Relaxed crystal structures

LiCdBO3 (P-6), relaxed in PBE:
{"group": "P-6", "cell": {"a": 8.401, "c": 3.308}, "sites": [["Li", "3j", 0.3831, 0.042, 0], ["Cd", "3k", 0.0309, 0.7025, 0.5], ["B", "1a", 0, 0, 0], ["B", "1c", "1/3", "2/3", 0], ["B", "1f", "2/3", "1/3", 0.5], ["O", "3j", 0.1909, 0.1066, 0], ["O", "3j", 0.2276, 0.4761, 0], ["O", "3k", 0.5414, 0.1451, 0.5]]}

Cs3BO3 (P63/mmc), relaxed in PBE:
{"group": "P6_3/mmc", "cell": {"a": 6.372, "c": 10.054}, "sites": [["Cs", "2b", 0, 0, 0.25], ["Cs", "4f", "1/3", "2/3", 0.5692], ["B", "2c", "1/3", "2/3", 0.25], ["O", "6h", 0.4604, 0.9208, 0.25]]}

Cs3BO3 (C2), no spin, relaxed in PBE:
{"group": "C2", "cell": {"a": 10.978, "b": 6.104, "c": 10.619, "beta": 92.73}, "sites": [["Cs", "4c", 0.011, 0, 0.2536], ["Cs", "4c", 0.1611, 0.4551, 0.9119], ["Cs", "4c", 0.163, 0.5516, 0.568], ["B", "4c", 0.1777, 0.4973, 0.256], ["O", "4c", 0.0552, 0.4871, 0.2879], ["O", "4c", 0.2281, 0.3314, 0.1827], ["O", "4c", 0.2495, 0.1731, 0.6997]]}

Cs3BO3 (Cmcm), no spin, relaxed in PBE:
{"group": "Cmcm", "cell": {"a": 5.731, "b": 12.665, "c": 9.977}, "sites": [["Cs", "4c", 0, 0.4505, 0.25], ["Cs", "8f", 0, 0.1534, 0.0383], ["B", "4c", 0, 0.7166, 0.25], ["O", "4c", 0, 0.8279, 0.25], ["O", "8f", 0, 0.6606, 0.1281]]}

Rb3BO3 (R-3c), relaxed in PBE:
{"group": "R-3c", "cell": {"a": 9.769, "c": 12.842}, "sites": [["Rb", "18e", 0.3239, 0, 0.25], ["B", "6a", 0, 0, 0.25], ["O", "18e", 0.8557, 0, 0.25]]}

Rb3BO3 (P-1), relaxed in PBE:
{"group": "P-1", "cell": {"a": 5.662, "b": 6.419, "c": 9.116, "alpha": 90.02, "beta": 96.72, "gamma": 71.75}, "sites": [["Rb", "2i", 0.064, 0.3759, 0.2856], ["Rb", "2i", 0.6611, 0.1711, 0.9667], ["Rb", "2i", 0.6722, 0.1762, 0.5569], ["B", "2i", 0.7736, 0.8927, 0.2763], ["O", "2i", 0.5571, 0.0779, 0.252], ["O", "2i", 0.9282, 0.8215, 0.1647], ["O", "2i", 0.834, 0.7769, 0.4134]]}
